Relaxed crystal structures

LuBi7V24O72 (C2), relaxed in r2SCAN:
{"group": "C2", "cell": {"a": 15.024, "b": 17.903, "c": 13.89, "beta": 122.44}, "sites": [["Lu", "2a", 0, 0, 0], ["Bi", "2a", 0, 0.5105, 0], ["Bi", "2b", 0, 0.1379, 0.5], ["Bi", "2b", 0, 0.6372, 0.5], ["Bi", "4c", 0.2424, 0.3864, 0.9977], ["Bi", "4c", 0.2486, 0.7587, 0.4996], ["V", "2a", 0, 0.3159, 0], ["V", "2a", 0, 0.8233, 0], ["V", "2b", 0, 0.3257, 0.5], ["V", "2b", 0, 0.8268, 0.5], ["V", "4c", 0.0704, 0.6862, 0.175], ["V", "4c", 0.0727, 0.1794, 0.1746], ["V", "4c", 0.1028, 0.4616, 0.6765], ["V", "4c", 0.1032, 0.9625, 0.6768], ["V", "4c", 0.1436, 0.2111, 0.8233], ["V", "4c", 0.147, 0.7117, 0.8242], ["V", "4c", 0.1762, 0.9348, 0.3185], ["V", "4c", 0.1791, 0.4338, 0.3237], ["V", "4c", 0.2456, 0.0742, 0.9991], ["V", "4c", 0.2498, 0.0691, 0.4986], ["O", "4c", 0.0174, 0.3844, 0.6112], ["O", "4c", 0.0183, 0.8846, 0.6122], ["O", "4c", 0.0438, 0.0453, 0.6276], ["O", "4c", 0.0445, 0.5448, 0.6278], ["O", "4c", 0.0597, 0.1986, 0.8726], ["O", "4c", 0.063, 0.6999, 0.875], ["O", "4c", 0.0744, 0.3696, 0.9705], ["O", "4c", 0.0755, 0.0963, 0.123], ["O", "4c", 0.0746, 0.8793, 0.9758], ["O", "4c", 0.0779, 0.2053, 0.6844], ["O", "4c", 0.0801, 0.705, 0.6855], ["O", "4c", 0.0812, 0.603, 0.1256], ["O", "4c", 0.0924, 0.7646, 0.1127], ["O", "4c", 0.0941, 0.2577, 0.1094], ["O", "4c", 0.1024, 0.2726, 0.5267], ["O", "4c", 0.1023, 0.7736, 0.5261], ["O", "4c", 0.1031, 0.9443, 0.1791], ["O", "4c", 0.1061, 0.4413, 0.1852], ["O", "4c", 0.1423, 0.6916, 0.3137], ["O", "4c", 0.1443, 0.0228, 0.9784], ["O", "4c", 0.1467, 0.1856, 0.3137], ["O", "4c", 0.1524, 0.5207, 0.9776], ["O", "4c", 0.1564, 0.0108, 0.386], ["O", "4c", 0.1577, 0.5102, 0.3899], ["O", "4c", 0.1654, 0.4542, 0.8149], ["O", "4c", 0.1668, 0.8514, 0.3676], ["O", "4c", 0.1677, 0.9565, 0.8153], ["O", "4c", 0.1693, 0.35, 0.3718], ["O", "4c", 0.1726, 0.6225, 0.5253], ["O", "4c", 0.1754, 0.1222, 0.5273], ["O", "4c", 0.1881, 0.9486, 0.6278], ["O", "4c", 0.1903, 0.4481, 0.6312], ["O", "4c", 0.205, 0.2937, 0.8732], ["O", "4c", 0.207, 0.7946, 0.8713], ["O", "4c", 0.2266, 0.1323, 0.8864], ["O", "4c", 0.231, 0.6335, 0.8875]]}

Bi7GaV24O72 (C2), relaxed in r2SCAN:
{"group": "C2", "cell": {"a": 14.554, "b": 18.148, "c": 13.783, "beta": 121.8}, "sites": [["Bi", "2a", 0, 0, 0], ["Bi", "2a", 0, 0.4926, 0], ["Bi", "2b", 0, 0.8697, 0.5], ["Bi", "4c", 0.226, 0.2363, 0.4757], ["Bi", "4c", 0.2459, 0.615, 0.9886], ["Ga", "2b", 0, 0.3993, 0.5], ["V", "2a", 0, 0.1889, 0], ["V", "2a", 0, 0.6944, 0], ["V", "2b", 0, 0.1706, 0.5], ["V", "2b", 0, 0.6871, 0.5], ["V", "4c", 0.0525, 0.5514, 0.6966], ["V", "4c", 0.1063, 0.3233, 0.1918], ["V", "4c", 0.1099, 0.0357, 0.6938], ["V", "4c", 0.1112, 0.8295, 0.1887], ["V", "4c", 0.1173, 0.0687, 0.3041], ["V", "4c", 0.1416, 0.3131, 0.7704], ["V", "4c", 0.1673, 0.7942, 0.8132], ["V", "4c", 0.182, 0.5653, 0.3452], ["V", "4c", 0.2317, 0.4298, 0.9773], ["V", "4c", 0.2369, 0.9269, 0.4466], ["O", "4c", 0.0203, 0.2507, 0.1074], ["O", "4c", 0.02, 0.6314, 0.6148], ["O", "4c", 0.0318, 0.7486, 0.1205], ["O", "4c", 0.0381, 0.0738, 0.1642], ["O", "4c", 0.0393, 0.0556, 0.3599], ["O", "4c", 0.0397, 0.5464, 0.2564], ["O", "4c", 0.0398, 0.9037, 0.1222], ["O", "4c", 0.0473, 0.8017, 0.7011], ["O", "4c", 0.0483, 0.4808, 0.6179], ["O", "4c", 0.0702, 0.4066, 0.1228], ["O", "4c", 0.0712, 0.2207, 0.4588], ["O", "4c", 0.0744, 0.3336, 0.6307], ["O", "4c", 0.0835, 0.9492, 0.6406], ["O", "4c", 0.0967, 0.1171, 0.6091], ["O", "4c", 0.1018, 0.6393, 0.0242], ["O", "4c", 0.1036, 0.3223, 0.3074], ["O", "4c", 0.1039, 0.7419, 0.5366], ["O", "4c", 0.1091, 0.1379, 0.0358], ["O", "4c", 0.1196, 0.231, 0.7969], ["O", "4c", 0.1303, 0.3812, 0.8595], ["O", "4c", 0.1384, 0.3945, 0.5003], ["O", "4c", 0.1496, 0.0407, 0.8281], ["O", "4c", 0.159, 0.4951, 0.9961], ["O", "4c", 0.1669, 0.8908, 0.5002], ["O", "4c", 0.1717, 0.8389, 0.33], ["O", "4c", 0.1734, 0.5644, 0.8157], ["O", "4c", 0.1758, 0.9732, 0.0376], ["O", "4c", 0.1801, 0.7168, 0.8857], ["O", "4c", 0.1915, 0.9858, 0.326], ["O", "4c", 0.1936, 0.1481, 0.3596], ["O", "4c", 0.2006, 0.8706, 0.9067], ["O", "4c", 0.2027, 0.6553, 0.3807], ["O", "4c", 0.2143, 0.8204, 0.162], ["O", "4c", 0.2255, 0.5151, 0.4646], ["O", "4c", 0.237, 0.2974, 0.2301], ["O", "4c", 0.2401, 0.5373, 0.2737]]}

BiV3O9 (C2), no spin, relaxed in r2SCAN:
{"group": "C2", "cell": {"a": 14.733, "b": 17.833, "c": 13.69, "beta": 119.4}, "sites": [["Bi", "2a", 0, 0, 0], ["Bi", "2a", 0, 0.4982, 0], ["Bi", "2b", 0, 0.8714, 0.5], ["Bi", "4c", 0.2308, 0.2492, 0.4815], ["Bi", "4c", 0.256, 0.6249, 1.0059], ["Bi", "2b", 0, 0.3775, 0.5], ["V", "2a", 0, 0.193, 0], ["V", "2a", 0, 0.6939, 0], ["V", "2b", 0, 0.1816, 0.5], ["V", "2b", 0, 0.6859, 0.5], ["V", "4c", 0.0461, 0.5491, 0.7011], ["V", "4c", 0.1041, 0.3294, 0.1953], ["V", "4c", 0.1017, 0.0435, 0.6917], ["V", "4c", 0.0925, 0.8277, 0.1772], ["V", "4c", 0.1208, 0.0785, 0.3043], ["V", "4c", 0.1814, 0.2976, 0.8167], ["V", "4c", 0.1692, 0.7975, 0.8063], ["V", "4c", 0.1796, 0.5751, 0.3344], ["V", "4c", 0.2414, 0.4321, 0.9894], ["V", "4c", 0.2345, 0.9423, 0.4549], ["O", "4c", 0.027, 0.2545, 0.1109], ["O", "4c", 0.0263, 0.6273, 0.6145], ["O", "4c", 0.0086, 0.7493, 0.1113], ["O", "4c", 0.0509, 0.0842, 0.1682], ["O", "4c", 0.041, 0.063, 0.3593], ["O", "4c", 0.0444, 0.5591, 0.2448], ["O", "4c", 0.033, 0.9101, 0.1254], ["O", "4c", 0.0557, 0.8011, 0.6943], ["O", "4c", 0.0325, 0.4702, 0.6273], ["O", "4c", 0.0624, 0.4126, 0.1259], ["O", "4c", 0.0725, 0.2373, 0.4642], ["O", "4c", 0.1164, 0.3061, 0.6812], ["O", "4c", 0.0824, 0.957, 0.6378], ["O", "4c", 0.0907, 0.1274, 0.6075], ["O", "4c", 0.103, 0.6381, 0.0387], ["O", "4c", 0.0997, 0.3283, 0.3111], ["O", "4c", 0.0997, 0.7417, 0.5255], ["O", "4c", 0.104, 0.1419, 0.0228], ["O", "4c", 0.1691, 0.2122, 0.8626], ["O", "4c", 0.1513, 0.3731, 0.8809], ["O", "4c", 0.1681, 0.3846, 0.5219], ["O", "4c", 0.1401, 0.0459, 0.826], ["O", "4c", 0.1642, 0.492, 1.0094], ["O", "4c", 0.1504, 0.9007, 0.4853], ["O", "4c", 0.1504, 0.8256, 0.3128], ["O", "4c", 0.1608, 0.5558, 0.8096], ["O", "4c", 0.174, 0.9793, 0.0347], ["O", "4c", 0.1871, 0.7182, 0.879], ["O", "4c", 0.1938, 0.9929, 0.3302], ["O", "4c", 0.193, 0.1582, 0.3632], ["O", "4c", 0.186, 0.875, 0.8945], ["O", "4c", 0.2068, 0.6634, 0.3812], ["O", "4c", 0.1853, 0.8136, 0.1325], ["O", "4c", 0.2096, 0.518, 0.4489], ["O", "4c", 0.2335, 0.3091, 0.2342], ["O", "4c", 0.2479, 0.548, 0.2739]]}

Bi7V24AsO72 (C2), relaxed in r2SCAN:
{"group": "C2", "cell": {"a": 14.985, "b": 17.979, "c": 13.987, "beta": 122.26}, "sites": [["Bi", "2a", 0, 0, 0], ["Bi", "2a", 0, 0.4998, 0], ["Bi", "2b", 0, 0.3729, 0.5], ["Bi", "4c", 0.237, 0.7531, 0.4979], ["Bi", "4c", 0.2487, 0.6236, 0.9974], ["V", "2a", 0, 0.1911, 0], ["V", "2a", 0, 0.691, 0], ["V", "2b", 0, 0.1844, 0.5], ["V", "2b", 0, 0.6836, 0.5], ["V", "4c", 0.0693, 0.0482, 0.6693], ["V", "4c", 0.0738, 0.547, 0.6756], ["V", "4c", 0.1022, 0.8256, 0.1779], ["V", "4c", 0.1032, 0.3266, 0.1747], ["V", "4c", 0.1445, 0.5772, 0.323], ["V", "4c", 0.1465, 0.0783, 0.3243], ["V", "4c", 0.1771, 0.2963, 0.8241], ["V", "4c", 0.1797, 0.7956, 0.8243], ["V", "4c", 0.246, 0.9317, 0.9931], ["V", "4c", 0.248, 0.9427, 0.5033], ["As", "2b", 0, 0.8963, 0.5], ["O", "4c", 0.016, 0.7497, 0.1101], ["O", "4c", 0.0182, 0.2488, 0.1116], ["O", "4c", 0.0437, 0.4099, 0.1269], ["O", "4c", 0.0467, 0.9092, 0.1267], ["O", "4c", 0.0592, 0.5581, 0.3699], ["O", "4c", 0.0596, 0.0673, 0.3737], ["O", "4c", 0.0701, 0.9603, 0.6118], ["O", "4c", 0.0743, 0.2379, 0.4745], ["O", "4c", 0.0762, 0.7327, 0.4687], ["O", "4c", 0.0804, 0.5721, 0.1857], ["O", "4c", 0.0815, 0.0701, 0.1873], ["O", "4c", 0.0849, 0.4645, 0.6263], ["O", "4c", 0.0918, 0.6244, 0.6089], ["O", "4c", 0.0961, 0.1246, 0.6122], ["O", "4c", 0.0991, 0.307, 0.6879], ["O", "4c", 0.1025, 0.1379, 0.0265], ["O", "4c", 0.1024, 0.638, 0.0264], ["O", "4c", 0.1129, 0.7954, 0.6891], ["O", "4c", 0.1431, 0.0499, 0.8046], ["O", "4c", 0.1443, 0.8911, 0.4775], ["O", "4c", 0.149, 0.5545, 0.8128], ["O", "4c", 0.1511, 0.3895, 0.4735], ["O", "4c", 0.1522, 0.8765, 0.8784], ["O", "4c", 0.1602, 0.8196, 0.3151], ["O", "4c", 0.1639, 0.3714, 0.8978], ["O", "4c", 0.1671, 0.2118, 0.8692], ["O", "4c", 0.1702, 0.3207, 0.3118], ["O", "4c", 0.1708, 0.713, 0.8782], ["O", "4c", 0.1713, 0.9845, 0.0219], ["O", "4c", 0.1755, 0.4856, 0.0289], ["O", "4c", 0.1861, 0.3128, 0.1237], ["O", "4c", 0.1917, 0.8089, 0.1365], ["O", "4c", 0.2001, 0.6609, 0.3738], ["O", "4c", 0.2066, 0.1606, 0.3708], ["O", "4c", 0.2286, 0.0007, 0.3909], ["O", "4c", 0.2338, 0.5017, 0.3858]]}

Bi7InV24O72 (C2), relaxed in r2SCAN:
{"group": "C2", "cell": {"a": 15.019, "b": 18.046, "c": 13.827, "beta": 122.74}, "sites": [["Bi", "2a", 0, 0, 0], ["Bi", "2a", 0, 0.4987, 0], ["Bi", "2b", 0, 0.6304, 0.5], ["Bi", "4c", 0.2402, 0.2513, 0.5017], ["Bi", "4c", 0.2483, 0.3762, 0.9991], ["In", "2b", 0, 0.116, 0.5], ["V", "2a", 0, 0.3108, 0], ["V", "2a", 0, 0.8095, 0], ["V", "2b", 0, 0.3211, 0.5], ["V", "2b", 0, 0.8142, 0.5], ["V", "4c", 0.0738, 0.1735, 0.1784], ["V", "4c", 0.0754, 0.6742, 0.1772], ["V", "4c", 0.104, 0.4565, 0.6754], ["V", "4c", 0.1062, 0.9446, 0.6795], ["V", "4c", 0.134, 0.1957, 0.7993], ["V", "4c", 0.1493, 0.6998, 0.8303], ["V", "4c", 0.1775, 0.4216, 0.3222], ["V", "4c", 0.1796, 0.9275, 0.3249], ["V", "4c", 0.2415, 0.0626, 0.4998], ["V", "4c", 0.2438, 0.0652, 0.987], ["O", "4c", 0.0152, 0.8718, 0.6136], ["O", "4c", 0.0189, 0.3789, 0.612], ["O", "4c", 0.0415, 0.538, 0.6279], ["O", "4c", 0.0546, 0.028, 0.6278], ["O", "4c", 0.0565, 0.1829, 0.8582], ["O", "4c", 0.0576, 0.6886, 0.8698], ["O", "4c", 0.0635, 0.1835, 0.6565], ["O", "4c", 0.0747, 0.8619, 0.9712], ["O", "4c", 0.078, 0.3629, 0.9748], ["O", "4c", 0.0827, 0.5912, 0.1276], ["O", "4c", 0.0851, 0.0919, 0.1272], ["O", "4c", 0.09, 0.2522, 0.1121], ["O", "4c", 0.0901, 0.6927, 0.6914], ["O", "4c", 0.0949, 0.7508, 0.1111], ["O", "4c", 0.0999, 0.76, 0.5261], ["O", "4c", 0.1044, 0.4299, 0.1824], ["O", "4c", 0.1074, 0.272, 0.5319], ["O", "4c", 0.1081, 0.9321, 0.1849], ["O", "4c", 0.1423, 0.0136, 0.9657], ["O", "4c", 0.152, 0.0033, 0.3863], ["O", "4c", 0.1521, 0.1807, 0.3171], ["O", "4c", 0.153, 0.5116, 0.9817], ["O", "4c", 0.1529, 0.6808, 0.3169], ["O", "4c", 0.1565, 0.3422, 0.3697], ["O", "4c", 0.1594, 0.1163, 0.5188], ["O", "4c", 0.1689, 0.5037, 0.3865], ["O", "4c", 0.1713, 0.4491, 0.8149], ["O", "4c", 0.1724, 0.8441, 0.374], ["O", "4c", 0.1736, 0.9378, 0.8216], ["O", "4c", 0.1775, 0.6117, 0.5219], ["O", "4c", 0.1871, 0.4454, 0.6237], ["O", "4c", 0.1882, 0.9223, 0.6296], ["O", "4c", 0.1887, 0.2783, 0.8446], ["O", "4c", 0.2105, 0.7818, 0.8823], ["O", "4c", 0.2248, 0.1222, 0.8725], ["O", "4c", 0.2343, 0.6237, 0.9]]}

Bi7GaV24O72 (C2), no spin, relaxed in r2SCAN:
{"group": "C2", "cell": {"a": 14.555, "b": 18.148, "c": 13.798, "beta": 121.9}, "sites": [["Bi", "2a", 0, 0, 0], ["Bi", "2a", 0, 0.5073, 0], ["Bi", "2b", 0, 0.6302, 0.5], ["Bi", "4c", 0.2503, 0.2636, 0.5243], ["Bi", "4c", 0.2575, 0.385, 1.0116], ["Ga", "2b", 0, 0.1005, 0.5], ["V", "2a", 0, 0.3056, 0], ["V", "2a", 0, 0.8109, 0], ["V", "2b", 0, 0.3294, 0.5], ["V", "2b", 0, 0.8127, 0.5], ["V", "4c", 0.0774, 0.1705, 0.1887], ["V", "4c", 0.0854, 0.6766, 0.1917], ["V", "4c", 0.0838, 0.4643, 0.6938], ["V", "4c", 0.1442, 0.9485, 0.6965], ["V", "4c", 0.1288, 0.1868, 0.7703], ["V", "4c", 0.1461, 0.7057, 0.8134], ["V", "4c", 0.1632, 0.4347, 0.3453], ["V", "4c", 0.1868, 0.9313, 0.3041], ["V", "4c", 0.2097, 0.0731, 0.4466], ["V", "4c", 0.2455, 0.0701, 0.9771], ["O", "4c", 0.0949, 0.8685, 0.6148], ["O", "4c", 0.0124, 0.3829, 0.6091], ["O", "4c", 0.0571, 0.5508, 0.6407], ["O", "4c", 0.0696, 0.0191, 0.6179], ["O", "4c", 0.0524, 0.1794, 0.8381], ["O", "4c", 0.0072, 0.7025, 0.7703], ["O", "4c", 0.0562, 0.1663, 0.6306], ["O", "4c", 0.0732, 0.8619, 0.9641], ["O", "4c", 0.0778, 0.3608, 0.9761], ["O", "4c", 0.0527, 0.5933, 0.1229], ["O", "4c", 0.0825, 0.0963, 0.1222], ["O", "4c", 0.0886, 0.2514, 0.1206], ["O", "4c", 0.1538, 0.6982, 0.7012], ["O", "4c", 0.0872, 0.7491, 0.1073], ["O", "4c", 0.0672, 0.758, 0.4633], ["O", "4c", 0.0336, 0.4627, 0.2737], ["O", "4c", 0.1124, 0.2793, 0.5412], ["O", "4c", 0.1262, 0.9262, 0.1642], ["O", "4c", 0.1382, 0.0267, 0.9622], ["O", "4c", 0.1344, 0.0142, 0.326], ["O", "4c", 0.1583, 0.1611, 0.33], ["O", "4c", 0.1629, 0.5049, 1.0039], ["O", "4c", 0.2037, 0.6777, 0.3075], ["O", "4c", 0.178, 0.3447, 0.3807], ["O", "4c", 0.1382, 0.1055, 0.4998], ["O", "4c", 0.239, 0.4848, 0.4646], ["O", "4c", 0.1786, 0.4593, 0.8281], ["O", "4c", 0.166, 0.8518, 0.3595], ["O", "4c", 0.1423, 0.9355, 0.8155], ["O", "4c", 0.1668, 0.6092, 0.4999], ["O", "4c", 0.1794, 0.4444, 0.6401], ["O", "4c", 0.2833, 0.9536, 0.7434], ["O", "4c", 0.1771, 0.2689, 0.7967], ["O", "4c", 0.2058, 0.7833, 0.8857], ["O", "4c", 0.2293, 0.1187, 0.8594], ["O", "4c", 0.2064, 0.6294, 0.9069]]}

Bi7ScV24O72 (C2), relaxed in r2SCAN:
{"group": "C2", "cell": {"a": 14.979, "b": 17.959, "c": 13.85, "beta": 122.65}, "sites": [["Bi", "2a", 0, 0, 0], ["Bi", "2a", 0, 0.499, 0], ["Bi", "2b", 0, 0.3676, 0.5], ["Bi", "4c", 0.2443, 0.747, 0.5002], ["Bi", "4c", 0.2464, 0.6232, 0.9938], ["Sc", "2b", 0, 0.8771, 0.5], ["V", "2a", 0, 0.1879, 0], ["V", "2a", 0, 0.6893, 0], ["V", "2b", 0, 0.1801, 0.5], ["V", "2b", 0, 0.6806, 0.5], ["V", "4c", 0.0711, 0.5433, 0.6746], ["V", "4c", 0.0726, 0.0462, 0.675], ["V", "4c", 0.102, 0.8244, 0.1781], ["V", "4c", 0.1039, 0.3243, 0.1774], ["V", "4c", 0.1436, 0.0746, 0.3227], ["V", "4c", 0.1458, 0.5713, 0.3245], ["V", "4c", 0.1695, 0.799, 0.8069], ["V", "4c", 0.1798, 0.2968, 0.8279], ["V", "4c", 0.2412, 0.9351, 0.5001], ["V", "4c", 0.2448, 0.9319, 0.9897], ["O", "4c", 0.0162, 0.7474, 0.1115], ["O", "4c", 0.019, 0.2466, 0.1114], ["O", "4c", 0.0436, 0.4068, 0.1282], ["O", "4c", 0.0446, 0.9074, 0.1279], ["O", "4c", 0.059, 0.0699, 0.3727], ["O", "4c", 0.0636, 0.5541, 0.3763], ["O", "4c", 0.07, 0.9619, 0.6206], ["O", "4c", 0.0739, 0.2347, 0.4727], ["O", "4c", 0.0764, 0.0676, 0.1831], ["O", "4c", 0.0763, 0.7317, 0.4713], ["O", "4c", 0.0774, 0.5664, 0.1849], ["O", "4c", 0.0855, 0.4614, 0.6263], ["O", "4c", 0.0922, 0.6219, 0.612], ["O", "4c", 0.0977, 0.122, 0.6116], ["O", "4c", 0.0978, 0.8104, 0.6662], ["O", "4c", 0.1011, 0.3049, 0.6891], ["O", "4c", 0.1031, 0.6364, 0.0274], ["O", "4c", 0.1037, 0.1354, 0.0276], ["O", "4c", 0.1393, 0.8832, 0.482], ["O", "4c", 0.1433, 0.5502, 0.8141], ["O", "4c", 0.1463, 0.0511, 0.8148], ["O", "4c", 0.1494, 0.874, 0.8757], ["O", "4c", 0.1563, 0.3841, 0.4777], ["O", "4c", 0.1616, 0.7149, 0.8554], ["O", "4c", 0.1633, 0.8183, 0.3174], ["O", "4c", 0.1638, 0.3725, 0.8986], ["O", "4c", 0.1663, 0.3166, 0.3161], ["O", "4c", 0.1709, 0.2137, 0.878], ["O", "4c", 0.1726, 0.9847, 0.0218], ["O", "4c", 0.1747, 0.4843, 0.0309], ["O", "4c", 0.1887, 0.8094, 0.1316], ["O", "4c", 0.1951, 0.3129, 0.1365], ["O", "4c", 0.202, 0.6551, 0.3725], ["O", "4c", 0.2108, 0.155, 0.3711], ["O", "4c", 0.2194, 0.993, 0.386], ["O", "4c", 0.2345, 0.4952, 0.3866]]}

YBi7V24O72 (C2), relaxed in r2SCAN:
{"group": "C2", "cell": {"a": 15.052, "b": 17.923, "c": 13.917, "beta": 122.46}, "sites": [["Y", "2a", 0, 0, 0], ["Bi", "2a", 0, 0.5112, 0], ["Bi", "2b", 0, 0.1376, 0.5], ["Bi", "2b", 0, 0.6371, 0.5], ["Bi", "4c", 0.2416, 0.3866, 0.9981], ["Bi", "4c", 0.2493, 0.7589, 0.5007], ["V", "2a", 0, 0.3167, 0], ["V", "2a", 0, 0.8224, 0], ["V", "2b", 0, 0.326, 0.5], ["V", "2b", 0, 0.8267, 0.5], ["V", "4c", 0.0705, 0.6864, 0.1754], ["V", "4c", 0.0729, 0.1807, 0.1758], ["V", "4c", 0.1029, 0.4617, 0.6765], ["V", "4c", 0.1035, 0.9625, 0.6762], ["V", "4c", 0.1443, 0.2113, 0.8235], ["V", "4c", 0.1468, 0.7123, 0.824], ["V", "4c", 0.1774, 0.9348, 0.321], ["V", "4c", 0.179, 0.4341, 0.3233], ["V", "4c", 0.2478, 0.075, 0.9993], ["V", "4c", 0.2493, 0.5694, 0.4996], ["O", "4c", 0.0177, 0.3846, 0.6113], ["O", "4c", 0.0189, 0.8846, 0.6121], ["O", "4c", 0.0438, 0.0453, 0.6273], ["O", "4c", 0.0448, 0.5449, 0.6275], ["O", "4c", 0.0598, 0.1976, 0.8716], ["O", "4c", 0.0624, 0.7012, 0.874], ["O", "4c", 0.0741, 0.8786, 0.9756], ["O", "4c", 0.0748, 0.3702, 0.9708], ["O", "4c", 0.0785, 0.0981, 0.1256], ["O", "4c", 0.0795, 0.2053, 0.685], ["O", "4c", 0.0802, 0.603, 0.1261], ["O", "4c", 0.0806, 0.7054, 0.6856], ["O", "4c", 0.0932, 0.2587, 0.1096], ["O", "4c", 0.0929, 0.7642, 0.1126], ["O", "4c", 0.1019, 0.2728, 0.526], ["O", "4c", 0.1021, 0.7736, 0.5258], ["O", "4c", 0.1039, 0.9436, 0.182], ["O", "4c", 0.1069, 0.4409, 0.1849], ["O", "4c", 0.1427, 0.6919, 0.3139], ["O", "4c", 0.1467, 0.0232, 0.977], ["O", "4c", 0.1471, 0.1875, 0.3148], ["O", "4c", 0.1506, 0.5212, 0.9772], ["O", "4c", 0.1568, 0.5108, 0.3879], ["O", "4c", 0.158, 0.011, 0.3882], ["O", "4c", 0.1655, 0.4546, 0.8147], ["O", "4c", 0.1676, 0.8517, 0.3699], ["O", "4c", 0.1691, 0.3505, 0.3716], ["O", "4c", 0.1686, 0.9563, 0.8145], ["O", "4c", 0.1725, 0.6226, 0.5245], ["O", "4c", 0.1754, 0.1225, 0.5276], ["O", "4c", 0.188, 0.949, 0.6271], ["O", "4c", 0.1896, 0.4478, 0.6305], ["O", "4c", 0.204, 0.2943, 0.8734], ["O", "4c", 0.2077, 0.7948, 0.8717], ["O", "4c", 0.2287, 0.1334, 0.8872], ["O", "4c", 0.2297, 0.6337, 0.8874]]}

Bi7AlV24O72 (C2), relaxed in r2SCAN:
{"group": "C2", "cell": {"a": 14.381, "b": 17.856, "c": 13.463, "beta": 117.41}, "sites": [["Bi", "2a", 0, 0, 0], ["Bi", "2a", 0, 0.488, 0], ["Bi", "2b", 0, 0.1354, 0.5], ["Bi", "4c", 0.2189, 0.8584, 0.9444], ["Bi", "4c", 0.242, 0.7552, 0.5023], ["Al", "2b", 0, 0.6187, 0.5], ["V", "2a", 0, 0.3045, 0], ["V", "2a", 0, 0.7993, 0], ["V", "2b", 0, 0.3278, 0.5], ["V", "2b", 0, 0.841, 0.5], ["V", "4c", 0.0566, 0.1716, 0.1966], ["V", "4c", 0.09, 0.4636, 0.6847], ["V", "4c", 0.0904, 0.971, 0.6802], ["V", "4c", 0.1065, 0.6614, 0.1943], ["V", "4c", 0.1096, 0.6944, 0.7639], ["V", "4c", 0.1776, 0.4276, 0.3157], ["V", "4c", 0.1818, 0.9266, 0.3222], ["V", "4c", 0.1876, 0.1867, 0.8664], ["V", "4c", 0.2176, 0.5491, 0.9316], ["V", "4c", 0.2213, 0.5677, 0.4742], ["O", "4c", 0.0009, 0.8992, 0.6075], ["O", "4c", 0.0101, 0.3848, 0.6119], ["O", "4c", 0.0301, 0.6919, 0.8235], ["O", "4c", 0.0381, 0.057, 0.6327], ["O", "4c", 0.0381, 0.092, 0.1217], ["O", "4c", 0.0409, 0.6828, 0.6235], ["O", "4c", 0.0503, 0.1901, 0.7737], ["O", "4c", 0.0534, 0.5377, 0.6034], ["O", "4c", 0.0633, 0.5793, 0.1346], ["O", "4c", 0.0672, 0.2467, 0.1171], ["O", "4c", 0.0701, 0.8556, 0.9572], ["O", "4c", 0.0773, 0.9462, 0.2082], ["O", "4c", 0.0853, 0.3593, 0.9833], ["O", "4c", 0.0885, 0.7454, 0.1064], ["O", "4c", 0.102, 0.2706, 0.5328], ["O", "4c", 0.1027, 0.4852, 0.8108], ["O", "4c", 0.109, 0.7919, 0.5383], ["O", "4c", 0.1103, 0.4203, 0.1806], ["O", "4c", 0.1323, 0.9617, 0.8139], ["O", "4c", 0.1355, 0.5062, 0.3634], ["O", "4c", 0.1452, 0.6178, 0.513], ["O", "4c", 0.1547, 0.6588, 0.3317], ["O", "4c", 0.1608, 0.5222, 0.0092], ["O", "4c", 0.1627, 0.1721, 0.3148], ["O", "4c", 0.173, 0.1138, 0.5193], ["O", "4c", 0.1773, 0.7793, 0.8094], ["O", "4c", 0.1771, 0.8391, 0.3689], ["O", "4c", 0.1776, 0.3464, 0.3789], ["O", "4c", 0.1834, 0.9922, 0.0468], ["O", "4c", 0.1903, 0.6164, 0.8174], ["O", "4c", 0.1912, 0.9539, 0.6461], ["O", "4c", 0.2049, 0.1267, 0.9708], ["O", "4c", 0.2132, 0.4313, 0.7113], ["O", "4c", 0.2134, 0.9968, 0.425], ["O", "4c", 0.2298, 0.2711, 0.9231], ["O", "4c", 0.2446, 0.657, 0.2001]]}
